Relaxed structures: amorphous SiO2/HfO2 with an oxide layer of 75% Ba and 25% Pa

Each slab has the added oxide between SiO2 below and HfO2 above. Learned potentials melted, quenched and relaxed it. DFT then relaxed only its middle, for up to 12 steps.

A slab (Ba6Hf24O107Pa2Si24), relaxed in r2SCAN:
163
Lattice="10.5 0 0 0 10.5 0 0 0 29" pbc="T T F"
O 9.89 1.242 5.045
O 2.17 0.05 5.086
O 4.675 0.869 5.111
O 7.197 1.579 5.288
O 4.207 8.718 5.447
O 5.341 3.475 5.566
Si 0.76 0.581 5.738
Si 3.661 10.243 5.716
Si 5.706 1.906 5.831
O 4.379 6.017 5.825
O 2.787 3.875 5.927
Si 8.631 1.666 6.038
Si 4.265 4.461 6.28
Si 4.683 7.5 6.438
O 0.191 9.733 6.445
O 8.65 3.185 6.627
O 0.354 4.46 6.596
O 1.183 1.843 6.663
O 6.298 7.531 6.699
Si 1.56 3.396 6.875
O 8.454 5.859 7.002
Si 9.352 4.511 7.231
O 8.646 0.603 7.281
O 3.704 10.429 7.341
O 5.608 1.663 7.448
Si 7.62 7.162 7.586
O 8.622 8.437 7.583
Si 9.533 9.768 7.587
O 3.813 7.754 7.793
O 4.452 4.374 7.904
Si 4.726 0.668 8.371
O 2.054 3.38 8.42
O 9.582 4.357 8.827
O 7.098 7.179 9.128
O 10.075 9.786 9.097
O 3.612 1.397 9.308
Si 5.205 4.653 9.277
O 5.792 10.369 9.262
Si 3.849 7.43 9.392
O 6.815 4.708 9.494
Si 2.233 2.201 9.551
O 0.886 1.363 9.658
O 4.733 6.127 9.661
O 2.378 7.073 9.959
Si 10.304 0.317 10.322
Si 9.715 4.803 10.346
Si 7.224 6.094 10.319
O 4.7 3.618 10.38
O 4.523 8.525 10.389
O 8.915 1.191 10.577
O 0.737 5.126 10.675
O 8.822 6.125 10.667
Si 5.652 9.703 10.752
O 2.378 2.79 11.099
Si 1.836 6.171 11.223
O 9.105 3.7 11.327
Si 3.613 3.737 11.542
O 7.041 9.285 11.519
Si 8.498 2.256 11.72
O 6.423 6.186 11.711
O 0.292 10.16 11.674
O 3.067 5.223 11.786
O 5.029 0.117 11.91
O 6.822 2.249 11.883
O 1.387 7.07 12.423
O 4.355 3.213 12.888
Ba 9.595 7.945 13
Si 5.952 2.908 13.134
Ba 3.577 8.299 13.062
Hf 6.798 0.056 13.203
O 8.983 1.91 13.193
Ba 1.078 1.405 13.385
Si 6.412 5.968 13.372
O 6.655 4.294 13.583
O 3.088 0.115 13.901
O 4.973 6.272 14.006
O 7.582 6.762 14.046
O 6.02 1.793 14.304
O 8.405 10.016 14.273
O 5.633 9.665 14.449
Ba 8.788 3.436 15.328
O 10.056 5.615 15.276
O 0.755 9.119 15.331
Pa 4.075 0.362 15.55
Ba 3.674 4.795 15.63
O 2.688 1.986 15.767
O 3.544 8.662 15.801
O 10.432 1.381 15.888
Hf 9.524 9.999 15.956
O 8.941 8.031 16.118
Si 9.234 6.462 16.328
Ba 6.37 8.097 16.344
O 7.788 5.766 16.789
Hf 1.905 8.501 16.879
O 2.172 6.458 17.049
O 8.098 0.158 17.398
O 2.691 10.435 17.375
O 5.243 0.056 17.568
Pa 1.293 1.627 17.588
O 10.43 3.499 17.728
O 5.097 6.232 17.661
O 7.748 3.12 17.788
O 5.239 3.199 17.778
O 2.474 3.557 17.776
O 10.112 6.484 17.76
O 0.171 9.986 17.787
Hf 6.535 4.832 18.163
Hf 1.22 5.113 18.232
Hf 6.673 1.442 18.255
O 2.839 8.413 18.847
O 7.993 8.468 19.04
Hf 3.964 10.196 19.204
O 2.816 1.511 19.308
Hf 3.86 3.299 19.331
Hf 4.043 6.837 19.309
Hf 9.224 10.104 19.263
Hf 9.178 3.228 19.35
O 8.007 5.087 19.486
Hf 9.083 6.922 19.469
O 0.036 1.56 19.581
O 2.776 5.214 19.552
O 8.03 1.398 19.69
O 5.299 1.454 19.796
O 5.315 4.912 19.837
O 5.16 8.529 19.806
O 0.026 4.964 19.866
O 10.413 8.443 19.887
O 4.111 3.234 21.458
O 9.362 3.227 21.454
O 4.104 6.743 21.462
O 9.356 6.737 21.454
O 4.102 10.241 21.459
O 9.353 10.238 21.452
O 1.39 3.235 21.646
O 6.639 3.236 21.646
O 1.382 6.737 21.653
O 6.631 6.738 21.655
O 1.38 10.238 21.653
O 6.63 10.236 21.654
Hf 0.268 1.487 21.938
Hf 5.518 1.488 21.941
Hf 0.273 4.983 21.937
Hf 5.522 4.985 21.942
Hf 0.267 8.488 21.939
Hf 5.515 8.489 21.947
Hf 2.855 3.235 23.04
Hf 8.107 3.232 23.037
Hf 2.853 6.737 23.044
Hf 8.106 6.735 23.039
Hf 2.851 10.238 23.043
Hf 8.103 10.236 23.039
O 4.146 1.488 23.415
O 9.396 1.482 23.412
O 4.15 4.986 23.411
O 9.401 4.982 23.405
O 4.145 8.493 23.419
O 9.397 8.487 23.409
O 1.704 1.491 23.468
O 6.956 1.489 23.467
O 1.709 4.985 23.466
O 6.962 4.983 23.467
O 1.704 8.488 23.466
O 6.957 8.486 23.469

A slab (Ba6Hf24O107Pa2Si24), relaxed in r2SCAN:
163
Lattice="10.5 0 0 0 10.5 0 0 0 30" pbc="T T F"
O 2.688 8.373 5.412
O 8.114 7.74 5.509
O 5.634 8.903 5.451
O 8.917 5.226 5.744
O 0.233 7.231 5.733
O 9.83 2.774 5.956
O 2.514 5.866 6.082
Si 4.132 8.754 6.114
O 1.936 1.716 6.232
O 7.098 3.295 6.16
Si 9.237 6.753 6.172
Si 1.753 7.309 6.259
Si 7.04 8.724 6.256
O 4.581 2.198 6.421
O 4.945 4.82 6.402
Si 8.638 3.799 6.457
O 7.721 10.191 6.475
O 3.812 10.216 6.721
O 10.269 0.332 6.828
Si 0.407 1.832 6.783
Si 5.612 3.394 6.825
Si 3.354 1.25 6.933
Si 3.883 5.871 6.977
O 4.424 7.41 7.002
Si 8.854 0.055 7.587
O 9.16 6.843 7.795
O 6.888 8.104 7.777
O 1.863 7.658 7.879
O 8.757 3.938 8.084
O 0.353 2.418 8.322
O 8.46 1.379 8.437
O 5.71 3.415 8.43
O 3.043 1.366 8.501
O 3.432 5.638 8.532
Si 8.254 7.881 8.649
O 9.001 9.326 8.632
Si 9.342 2.672 8.915
Si 2.546 6.866 9.157
Si 5.721 3.454 10.013
O 3.509 7.863 10.021
Si 3.464 1.564 10.07
O 7.785 7.475 10.132
O 1.387 6.373 10.202
O 4.205 2.964 10.402
O 4.568 0.431 10.533
O 9.286 2.885 10.493
O 6.724 2.277 10.656
O 6.044 4.832 10.657
O 2.18 1.574 11.066
Si 8.062 2.55 11.501
Si 6.957 7.829 11.465
Si 3.927 7.779 11.578
O 6.597 9.43 11.606
Si 1.195 7.043 11.685
O 5.458 7.174 11.66
O 0.902 8.563 11.844
Si 5.207 10.286 11.87
O 2.817 6.808 12.338
O 4.041 9.204 12.323
O 8.503 1.347 12.514
O 7.834 3.827 12.482
Si 1.984 2.143 12.587
O 0.086 6.204 12.615
O 7.963 7.34 12.656
Ba 4.977 4.81 12.797
O 0.406 2.299 12.934
O 2.799 3.445 13.007
O 5.463 0.736 13.165
Si 9.255 6.721 13.466
O 2.476 0.938 13.616
Si 9.646 1.613 13.689
Si 8.008 3.941 14.085
O 8.736 5.385 14.286
Ba 1.365 9.168 14.26
O 9.88 0.323 14.556
O 9.027 2.818 14.646
Hf 4.114 1.038 14.654
O 6.545 3.873 14.727
O 9.623 7.72 14.657
O 5.588 7.732 14.809
Ba 7.549 9.55 14.844
Ba 2.083 5.004 15.004
O 3.928 9.966 15.671
O 3.853 2.605 15.834
O 2.62 7.467 15.831
O 4.4 5.47 16.115
Pa 4.531 7.814 16.443
Pa 5.479 3.823 16.744
Ba 9.424 6.068 16.823
O 6.634 2.07 17.004
O 6.426 8.953 17.171
O 1.05 4.676 17.326
O 6.999 5.167 17.264
Ba 1.807 1.817 17.952
O 0.411 10.197 18.637
O 3.313 3.957 18.669
O 3.148 7.183 18.75
O 3.161 10.222 18.743
O 8.202 0.045 18.849
O 0.563 7.187 18.769
Hf 7.28 1.887 18.907
O 8.506 3.659 18.894
Hf 1.882 5.492 18.907
O 5.803 6.974 18.853
O 8.346 7.088 18.92
O 5.915 3.571 19.118
Hf 7.051 8.737 19.055
Hf 7.034 5.349 19.34
Hf 1.724 8.83 19.255
O 5.705 1.078 19.703
O 0.272 1.907 20.109
O 0.369 5.153 20.236
Hf 9.719 0.078 20.276
Hf 4.217 0.081 20.396
Hf 4.289 3.722 20.395
Hf 4.448 7.12 20.395
Hf 9.734 7.118 20.43
O 5.532 8.93 20.374
Hf 9.694 3.504 20.483
O 3.3 1.919 20.839
O 3.034 5.394 20.819
O 5.563 5.391 20.768
O 0.371 8.846 20.777
O 8.357 8.805 20.819
O 8.296 1.854 20.858
O 8.379 5.402 20.914
O 3.029 8.769 20.908
O 4.246 0.101 22.535
O 9.495 0.103 22.534
O 4.241 3.611 22.532
O 9.492 3.603 22.534
O 4.247 7.104 22.532
O 9.496 7.106 22.531
O 1.719 0.105 22.729
O 6.969 0.104 22.726
O 1.716 3.604 22.729
O 6.966 3.605 22.728
O 1.722 7.107 22.724
O 6.971 7.106 22.731
Hf 2.832 1.855 23.018
Hf 8.083 1.855 23.018
Hf 2.834 5.356 23.016
Hf 8.083 5.355 23.017
Hf 2.838 8.856 23.018
Hf 8.087 8.855 23.019
Hf 0.25 0.102 24.117
Hf 5.503 0.103 24.116
Hf 0.246 3.603 24.118
Hf 5.495 3.605 24.116
Hf 0.253 7.105 24.113
Hf 5.5 7.105 24.118
O 1.396 1.854 24.545
O 4.206 1.86 24.487
O 6.646 1.853 24.541
O 9.455 1.856 24.491
O 1.396 5.355 24.539
O 4.203 5.358 24.492
O 6.645 5.354 24.542
O 9.456 5.358 24.488
O 1.402 8.853 24.541
O 4.211 8.854 24.492
O 6.652 8.856 24.543
O 9.462 8.856 24.491

A slab (Ba6Hf24O107Pa2Si24), relaxed in r2SCAN:
163
Lattice="10.5 0 0 0 10.5 0 0 0 30" pbc="T T F"
O 8.064 9.692 5.286
O 6.904 7.275 5.527
O 8.141 2.042 5.727
O 1.685 6.778 5.797
O 9.667 7.594 5.801
O 1.143 9.414 5.791
O 4.306 6.373 5.923
Si 8.178 8.204 5.991
O 1.596 1.596 6.104
O 2.412 4.269 6.165
Si 8.206 0.493 6.28
Si 0.683 7.931 6.325
O 10.346 3.455 6.479
Si 2.838 5.842 6.45
Si 5.647 7.048 6.579
Si 0.858 0.258 6.672
Si 1.409 3.101 6.738
O 9.749 0.4 6.795
Si 8.802 3.103 6.804
O 8.108 4.556 6.978
O 5.395 8.51 7.308
O 6.993 0.261 7.375
O 7.948 8.412 7.611
O 6.148 6.028 7.727
O 2.857 6.079 8.044
O 0.767 7.976 7.955
Si 6.639 9.309 8.044
O 8.52 2.298 8.2
O 1.36 10.481 8.195
O 1.627 2.932 8.325
Si 7.375 5.182 8.296
Si 0.899 9.18 9.046
O 3.947 1.957 9.101
O 6.852 3.969 9.23
O 8.352 5.979 9.31
Si 2.667 2.86 9.513
Si 7.652 2.583 9.567
Si 2.988 5.901 9.647
O 6.723 9.332 9.627
O 10.113 9.498 9.874
O 6.406 1.539 9.972
O 3.148 4.317 9.967
O 2.189 8.985 10.041
Si 4.859 1.258 10.227
O 4.342 6.561 10.284
O 1.688 6.471 10.405
O 4.442 10.209 10.447
O 1.962 2.175 10.833
O 8.543 2.582 10.884
Si 8.491 6.232 10.902
Si 7.249 8.919 11.101
O 8.432 7.811 11.154
Si 3.179 9.463 11.172
O 9.951 5.762 11.423
O 4.408 1.916 11.708
Si 4.733 7.188 11.73
O 6.026 8.093 11.73
O 7.385 5.423 11.805
Si 0.929 6.473 11.867
O 3.546 8.213 12.127
O 7.689 10.091 12.067
Ba 10.275 10.155 12.114
O 2.55 0.071 12.202
Si 2.832 1.679 12.171
Ba 10.496 3.425 12.276
O 0.548 7.819 12.624
O 1.628 5.348 12.767
Ba 6.955 1.812 12.859
O 5.05 6.092 12.887
Si 6.578 5.464 13.256
O 2.3 2.395 13.456
O 6.137 4.024 13.839
O 9.217 2.239 14.211
Ba 3.352 4.573 14.406
O 7.47 6.199 14.364
Ba 9.558 7.58 14.813
O 0.551 10.481 15.074
Hf 10.458 1.895 15.646
O 1.341 6.427 15.697
O 0.88 3.648 15.803
Ba 7.357 3.938 16.183
O 4.466 2.164 16.347
Si 1.122 10.037 16.547
O 5.114 8.322 16.612
O 2.585 9.392 16.764
O 9.083 1.843 17.079
O 5.689 5.722 17.106
O 10.445 9.034 17.082
O 1.367 1.065 17.197
Pa 0.974 5.276 17.18
Si 6.176 7.292 17.237
O 7.714 7.817 17.186
O 9.362 5.404 17.288
O 2.938 4.184 17.772
Pa 3.546 1.984 17.968
Hf 3.83 8.773 18.107
O 2.93 6.951 18.525
Hf 9.089 8.675 18.591
O 4.689 0.071 18.766
Hf 4.273 5.388 18.848
O 5.532 7.34 18.839
O 5.14 3.492 18.895
O 0.155 3.671 18.905
O 8.001 3.656 18.899
O 0.232 6.887 18.887
Hf 9.251 1.986 19.045
O 10.012 0.051 19.151
Hf 9.136 5.309 19.428
O 7.483 9.507 19.451
O 8.403 7.164 19.726
O 2.361 1.866 19.816
O 2.386 9.107 19.804
O 7.574 1.598 20.151
Hf 6.085 0.077 20.345
O 2.519 5.232 20.269
Hf 1.557 7.199 20.276
Hf 1.037 0.008 20.422
Hf 6.522 3.408 20.383
Hf 1.387 3.599 20.512
Hf 6.586 7.077 20.554
O 5.16 5.479 20.734
O 7.591 5.176 20.774
O 10.493 1.901 20.894
O 0.113 8.735 20.909
O 5.199 1.85 20.989
O 10.493 5.215 20.961
O 5.348 8.768 21.003
O 1.162 0.055 22.558
O 6.412 0.061 22.566
O 1.162 3.562 22.559
O 6.418 3.558 22.567
O 1.167 7.057 22.559
O 6.418 7.052 22.564
O 3.886 0.06 22.761
O 9.132 0.058 22.75
O 3.888 3.558 22.752
O 9.138 3.562 22.763
O 3.89 7.058 22.761
O 9.139 7.061 22.756
Hf 10.248 1.808 23.039
Hf 5.005 5.307 23.047
Hf 10.253 5.312 23.044
Hf 5 8.809 23.047
Hf 10.252 8.811 23.041
Hf 5.003 1.81 23.05
Hf 2.412 0.057 24.145
Hf 7.666 0.057 24.148
Hf 2.415 3.557 24.143
Hf 2.414 7.057 24.147
Hf 7.668 7.058 24.149
Hf 7.666 3.559 24.154
O 1.115 1.808 24.512
O 6.368 1.812 24.526
O 1.117 5.313 24.521
O 6.369 5.308 24.525
O 1.119 8.81 24.516
O 6.371 8.807 24.517
O 3.557 1.812 24.571
O 8.81 1.803 24.567
O 3.559 5.303 24.566
O 8.812 5.313 24.572
O 3.56 8.807 24.571
O 8.813 8.81 24.569

A slab (Ba6Hf24O107Pa2Si24), relaxed in r2SCAN:
163
Lattice="10.5 0 0 0 10.5 0 0 0 30" pbc="T T F"
O 5.563 3.87 5.339
O 8.309 4.967 5.353
O 2.836 3.386 5.573
O 0.028 6.51 5.612
O 0.514 9.245 5.728
O 0.252 3.848 5.836
O 1.137 1.319 6.031
Si 7.028 4.199 6.041
Si 9.777 5.136 6.075
O 6.629 0.207 6.233
O 7.637 2.713 6.249
Si 4.324 3.213 6.215
O 9.182 0.542 6.252
O 4.456 1.588 6.344
Si 1.472 2.885 6.309
Si 0.607 7.782 6.443
O 4.326 9.26 6.392
Si 0.201 0.11 6.564
Si 7.81 1.194 6.749
Si 5.103 0.162 6.785
O 2.194 7.564 6.761
O 6.644 5.121 7.336
Si 3.623 8.075 7.332
O 4.559 6.758 7.545
O 4.365 4.037 7.638
O 9.522 5.233 7.662
O 10.154 7.907 7.766
O 1.792 2.909 7.901
Si 5.218 5.362 8.104
O 0.399 10.289 8.185
O 5.194 0.178 8.393
O 7.838 1.337 8.351
O 3.38 8.829 8.757
Si 10.381 8.952 8.998
O 1.935 5.482 9.103
Si 1.66 3.843 9.211
Si 9.289 4.678 9.213
O 7.962 3.689 9.371
Si 4.322 9.941 9.494
Si 7.189 2.274 9.566
O 0.102 3.725 9.63
O 5.517 2.475 9.671
O 5.315 5.436 9.695
O 1.036 8.023 9.907
O 2.849 3.231 10.144
O 3.511 0.652 10.22
O 9.2 5.895 10.207
Si 1.858 6.651 10.243
O 9.356 9.392 10.162
Si 4.086 2.204 10.445
O 5.399 9.287 10.476
O 3.421 7.136 10.602
O 7.47 1.585 10.995
Si 4.742 6.231 10.966
O 5.983 7.05 11.607
O 1.533 5.868 11.676
Si 9.111 9.457 11.804
Si 5.971 8.696 11.867
O 4.258 2.302 12.038
O 4.18 5.228 12.087
O 7.547 9.021 12.08
O 9.297 0.489 12.399
Si 8.182 1.759 12.449
Ba 8.722 5.913 12.546
O 8.915 3.17 12.626
O 10.038 8.502 12.686
Si 2.72 5.464 12.793
Ba 2.348 9.147 12.77
O 5.006 9.03 13.065
O 2.478 3.942 13.376
Si 3.6 2.679 13.464
O 7.253 1.449 13.746
O 2.699 6.589 13.9
O 2.641 1.491 14.017
Ba 0.199 2.868 14.352
O 4.864 3.054 14.387
O 2.408 9.26 15.248
O 9.078 5.293 15.339
Ba 9.217 9.575 15.357
Ba 5.326 8.215 15.476
Pa 6.105 1.796 15.636
O 4.658 0.204 15.779
O 0.591 0.9 15.897
Pa 2.565 0.546 16.154
Ba 1.729 6.382 16.263
O 7.318 0.516 16.36
O 3.729 2.507 16.69
O 7.652 3.395 16.697
Si 8.923 4.472 16.684
O 10.428 3.805 16.931
O 7.489 8.124 16.898
O 0.199 8.224 16.86
O 3.839 7.439 17.309
O 5.729 1.857 18.344
O 8.65 5.016 18.273
O 1.947 1.962 18.475
Hf 3.864 3.058 18.535
O 2.191 9.888 18.457
O 5.492 4.429 18.588
O 2.248 4.537 18.554
O 9.106 10.046 18.566
Hf 7.529 8.621 18.706
Hf 0.313 8.793 18.655
O 5.539 9.419 18.745
O 9.12 2.375 18.823
Hf 0.47 3.243 18.829
Hf 7.23 3.157 18.808
Hf 3.668 8.454 18.904
O 1.702 7.387 19.235
O 9.383 7.591 19.444
O 7.003 6.92 19.788
Hf 5.606 0.515 20.072
Hf 2.083 0.677 20.15
O 3.887 1.731 20.111
Hf 8.845 5.861 20.09
Hf 9.095 0.79 20.177
Hf 5.527 5.633 20.177
Hf 2.242 5.732 20.159
O 4.004 6.927 20.179
O 7.244 1.775 20.348
O 0.255 4.808 20.361
O 0.412 1.903 20.465
O 7.322 4.457 20.578
O 0.385 9.849 20.579
O 3.754 9.779 20.643
O 7.374 9.795 20.605
O 3.813 4.43 20.652
O 2.064 0.428 22.254
O 5.569 0.426 22.253
O 9.068 0.43 22.254
O 2.074 5.679 22.267
O 5.572 5.678 22.267
O 9.075 5.683 22.273
O 2.068 3.152 22.458
O 5.572 3.151 22.455
O 9.071 3.155 22.462
O 2.073 8.399 22.451
O 5.571 8.397 22.451
O 9.072 8.402 22.459
Hf 3.821 4.267 22.747
Hf 0.323 9.517 22.735
Hf 3.822 9.515 22.733
Hf 7.32 9.515 22.737
Hf 0.322 4.27 22.755
Hf 7.321 4.269 22.752
Hf 2.068 1.677 23.841
Hf 5.569 1.677 23.84
Hf 9.068 1.677 23.843
Hf 2.075 6.932 23.849
Hf 5.572 6.931 23.85
Hf 9.074 6.934 23.855
O 0.316 0.382 24.21
O 3.819 0.384 24.205
O 7.318 0.382 24.21
O 0.329 5.636 24.23
O 3.824 5.635 24.222
O 7.322 5.636 24.227
O 0.319 2.824 24.276
O 3.819 2.825 24.271
O 7.318 2.824 24.274
O 0.326 8.08 24.269
O 3.823 8.08 24.27
O 7.32 8.079 24.271

A slab (Ba6Hf24O107Pa2Si24), relaxed in r2SCAN:
163
Lattice="10.5 0 0 0 10.5 0 0 0 30" pbc="T T F"
O 8.124 0.929 5.476
O 7.974 6.078 5.62
O 0.269 1.223 5.748
O 9.106 3.44 5.676
O 7.489 8.835 5.693
O 5.513 0.102 5.789
Si 9.298 1.867 6.114
Si 7.098 10.354 6.138
O 2.879 0.58 6.288
O 4.642 2.486 6.381
Si 8.251 4.642 6.398
O 5.643 7.14 6.413
Si 7.268 7.373 6.373
O 6.774 4.021 6.598
O 4.247 4.987 6.635
O 1.047 9.253 6.553
Si 1.318 0.357 6.668
Si 4.408 0.924 6.672
O 2.831 7.26 6.732
Si 5.257 3.793 7.067
Si 4.265 6.544 7.055
Si 1.547 7.996 7.459
O 7.22 0.104 7.749
O 9.171 1.807 7.734
O 0.276 7.023 7.741
O 9.016 5.047 7.788
O 8.074 7.434 7.807
O 1.049 0.831 8.205
O 4.71 0.629 8.262
Si 9.333 6.546 8.361
O 5.75 8.758 8.566
O 5.366 3.629 8.68
O 4.401 6.579 8.677
Si 6.03 10.327 8.803
Si 10.263 1.562 8.886
O 2.059 8.61 8.866
O 2.837 3.448 9.239
O 0.184 3.071 9.259
Si 5.179 7.643 9.601
Si 4.28 3.509 9.917
O 9.459 6.569 9.955
Si 1.447 3.605 10.103
O 9.731 0.819 10.214
O 6.522 0.158 10.272
Si 2.618 9.042 10.335
O 1.135 5.139 10.44
Ba 7.627 3.444 10.509
O 6.328 6.922 10.489
O 4.117 8.437 10.514
O 2.672 0.139 10.57
O 4.357 2.153 10.797
O 4.593 4.692 10.982
Si 10.222 5.696 11.145
O 1.748 2.561 11.313
Si 2.976 1.463 11.464
O 1.781 8.378 11.512
O 9.365 4.477 11.588
Si 6.722 10.163 11.826
Si 9.599 0.59 11.872
O 8.324 10.043 12.019
Si 6.597 7.149 12.121
O 6.148 8.728 12.286
O 8.976 2.016 12.371
O 2.839 6.104 12.39
O 0.233 6.609 12.389
Si 4.214 5.29 12.482
O 5.826 0.684 12.628
Si 1.712 7.24 12.665
O 0.268 0.086 12.779
O 7.979 6.866 12.756
O 5.366 6.36 12.878
O 3.23 1.313 13.016
O 6.93 3.383 13.111
O 4.109 4.15 13.6
Si 8.209 2.533 13.735
Pa 5.229 2.229 13.986
O 1.783 7.752 14.163
Ba 9.438 8.44 14.221
O 7.46 1.259 14.45
Ba 4.512 8.858 14.615
O 9.072 3.18 14.913
Ba 1.276 1.413 14.973
O 4.215 0.895 15.286
O 9.65 0.064 15.703
O 6.005 2.817 15.929
O 6.412 7.842 16.056
Ba 2.378 5.801 16.17
Ba 7.206 5.309 16.418
Pa 8.438 1.347 16.624
O 3.465 7.928 16.648
O 3.418 3.061 16.946
O 6.419 0.152 17.106
Hf 4.813 1.553 17.097
O 10.347 2.305 17.119
O 8.898 7.832 17.172
Hf 6.963 8.674 17.679
O 3.813 0.066 18.019
O 1.286 7.363 18.193
O 8.9 4.729 18.291
O 4.626 5.316 18.338
Hf 3.001 8.659 18.343
O 8.616 10.062 18.318
O 1.522 4.729 18.413
O 1.229 9.918 18.366
Hf 10.143 8.568 18.545
O 7.968 2.095 18.564
Hf 10.435 3.413 18.767
Hf 3.437 3.643 18.877
O 7.035 7.027 19.024
O 5.108 8.625 19.012
O 4.849 2.122 19.169
O 1.923 2.346 19.289
Hf 4.85 0.179 19.849
Hf 8.414 5.781 19.924
Hf 1.417 6.133 19.93
Hf 5.111 6.442 19.858
O 3.151 7.267 19.92
Hf 1.267 0.655 19.986
Hf 8.458 0.743 19.973
O 9.963 7.19 19.973
O 10.105 1.928 20.113
O 10.074 9.914 20.419
O 6.711 10.252 20.44
O 10.242 4.71 20.481
O 3.074 4.786 20.515
O 6.593 5.006 20.492
O 3.037 10.09 20.469
O 1.376 0.743 22.103
O 4.876 0.75 22.099
O 8.376 0.751 22.102
O 1.38 5.993 22.107
O 4.877 6.002 22.104
O 8.375 6.003 22.107
O 1.378 3.468 22.297
O 4.877 3.476 22.3
O 8.38 3.477 22.295
O 1.377 8.717 22.288
O 4.878 8.724 22.302
O 8.376 8.724 22.3
Hf 3.127 4.589 22.589
Hf 6.628 4.593 22.585
Hf 10.13 4.591 22.588
Hf 3.126 9.838 22.581
Hf 6.626 9.841 22.587
Hf 10.127 9.84 22.582
Hf 1.376 2 23.688
Hf 4.876 2.003 23.685
Hf 8.377 2.007 23.684
Hf 1.377 7.255 23.686
Hf 4.876 7.253 23.691
Hf 8.376 7.256 23.691
O 3.125 0.708 24.053
O 6.624 0.713 24.056
O 10.126 0.71 24.055
O 3.125 3.15 24.117
O 6.629 3.153 24.11
O 10.127 3.152 24.114
O 3.129 5.96 24.061
O 6.625 5.962 24.059
O 10.127 5.962 24.06
O 3.121 8.402 24.112
O 6.627 8.404 24.119
O 10.13 8.405 24.111

A slab (Ba6Hf24O107Pa2Si24), relaxed in r2SCAN:
163
Lattice="10.5 0 0 0 10.5 0 0 0 30" pbc="T T F"
O 7.371 4.934 5.441
O 4.651 5.591 5.414
O 2.756 3.813 5.65
O 6.246 7.569 5.628
O 1.428 1.684 5.689
O 9.384 2.866 5.683
Si 6.162 5.963 5.931
O 9.777 0.232 5.953
O 4.251 1.66 6.115
Si 3.29 5.213 6.232
O 2.093 6.323 6.244
Si 10.389 1.69 6.257
Si 2.782 2.344 6.338
O 6.855 2.518 6.293
Si 8.045 3.649 6.27
O 6.211 10.37 6.254
O 8.3 8.687 6.402
O 0.492 8.458 6.591
Si 6.706 8.83 6.574
Si 5.757 1.38 6.729
Si 9.676 9.382 6.837
Si 1.117 7.121 7.283
O 6.214 5.723 7.536
O 8.59 4.231 7.71
O 3.717 4.89 7.762
O 10.267 6.33 7.769
O 10.495 1.789 7.889
O 2.528 2.356 7.956
O 6.161 8.542 8.071
O 5.701 1.542 8.341
O 9.468 9.701 8.408
Si 9.78 4.975 8.535
O 0.676 4.146 8.574
Si 5.046 5.304 8.568
O 2.06 7.514 8.554
Si 1.121 2.605 8.73
O 1.613 10.288 9.224
O 4.829 6.667 9.437
Si 5.246 8.274 9.393
O 4.124 9.45 9.43
O 5.271 3.941 9.463
Si 5.073 2.28 9.644
Si 0.111 9.704 9.623
O 3.694 1.481 9.92
O 9.274 5.183 10.057
Si 3.026 10.486 10.065
Si 1.727 7.384 10.162
O 0.298 8.205 10.192
O 1.065 2.316 10.301
O 1.247 5.892 10.597
O 6.096 8.367 10.774
O 10.175 10.477 10.953
O 5.823 2.144 11.076
O 2.83 7.846 11.169
Si 10.338 5.555 11.318
O 7.693 10.351 11.369
O 2.627 10.475 11.63
Si 0.369 2.597 11.735
O 9.292 2.1 11.802
Si 6.545 9.386 11.946
Si 9.045 0.478 12.004
Ba 7.5 4.185 12.046
O 0.162 4.144 12.076
O 9.593 6.477 12.331
O 5.329 10.36 12.362
Si 5.467 1.48 12.577
O 1.302 1.915 12.84
Si 2.581 0.906 12.958
Ba 4.255 6.84 13.024
O 3.937 1.843 13.066
O 6.846 8.438 13.214
O 6.667 2.015 13.443
O 9.255 0.072 13.507
Ba 0.158 8.398 13.6
O 6.378 5.329 13.809
O 2.337 10.421 14.203
O 2.163 7.05 14.548
Si 6.975 8.468 14.868
O 8.452 7.881 15.244
O 4.007 5.233 15.407
Ba 8.149 1.446 15.476
O 5.809 7.494 15.495
O 6.792 9.915 15.511
Hf 6.052 5.342 15.708
O 2.09 2.249 15.893
O 5.932 3.294 16
Hf 2.225 0.219 16.206
Pa 2.54 6.641 16.44
Pa 3.904 3.02 16.51
O 0.291 10.171 16.523
O 4.133 0.913 16.575
O 0.311 6.545 16.745
O 2.904 8.776 16.703
O 7.703 5.602 16.963
Hf 9.012 7.201 17.053
O 2.559 4.558 17.477
Ba 5.277 9.41 17.528
O 5.167 5.108 17.838
O 9.098 8.781 18.294
O 1.817 0.793 18.458
O 9.146 1.263 18.542
Hf 10.476 10.301 18.457
O 2.505 6.681 18.75
Ba 0.233 4.722 18.781
O 6.091 7.275 18.807
O 4.155 2.632 18.85
Hf 6.962 5.434 19.045
O 8.874 6.403 18.985
Hf 3.71 4.945 19.291
O 8.267 3.777 19.586
O 0.554 8.969 19.995
Hf 2.231 1.851 20.133
O 2.192 3.789 20.075
O 5.558 4.323 20.23
O 3.965 8.854 20.215
Hf 8.879 2.104 20.312
Hf 5.455 2.394 20.445
Hf 2.271 7.787 20.427
Hf 9.205 7.826 20.36
Hf 5.852 8.056 20.59
O 7.53 9.039 20.595
O 7.132 1.319 20.772
O 0.304 1.38 20.753
O 3.75 6.272 20.912
O 7.25 6.409 20.93
O 0.351 6.537 20.897
O 3.913 1.18 20.957
O 5.562 2.344 22.546
O 9.071 2.347 22.544
O 2.068 7.594 22.548
O 5.565 7.595 22.548
O 9.068 7.598 22.546
O 2.067 2.345 22.552
O 2.066 5.072 22.742
O 5.563 5.073 22.737
O 9.065 5.075 22.738
O 2.068 10.321 22.74
O 5.564 10.323 22.744
O 9.067 10.327 22.74
Hf 0.319 0.943 23.032
Hf 3.815 0.941 23.037
Hf 7.315 0.94 23.031
Hf 0.315 6.192 23.031
Hf 3.814 6.193 23.033
Hf 7.314 6.192 23.031
Hf 2.065 3.608 24.133
Hf 5.563 3.607 24.127
Hf 9.065 3.606 24.126
Hf 2.066 8.857 24.131
Hf 5.565 8.856 24.132
Hf 9.066 8.859 24.128
O 0.316 2.317 24.503
O 3.816 2.318 24.506
O 7.316 2.317 24.497
O 0.316 7.569 24.5
O 3.815 7.567 24.503
O 7.317 7.567 24.5
O 0.313 4.758 24.557
O 3.815 4.759 24.559
O 7.312 4.756 24.553
O 0.316 10.01 24.557
O 3.814 10.008 24.564
O 7.316 10.008 24.557
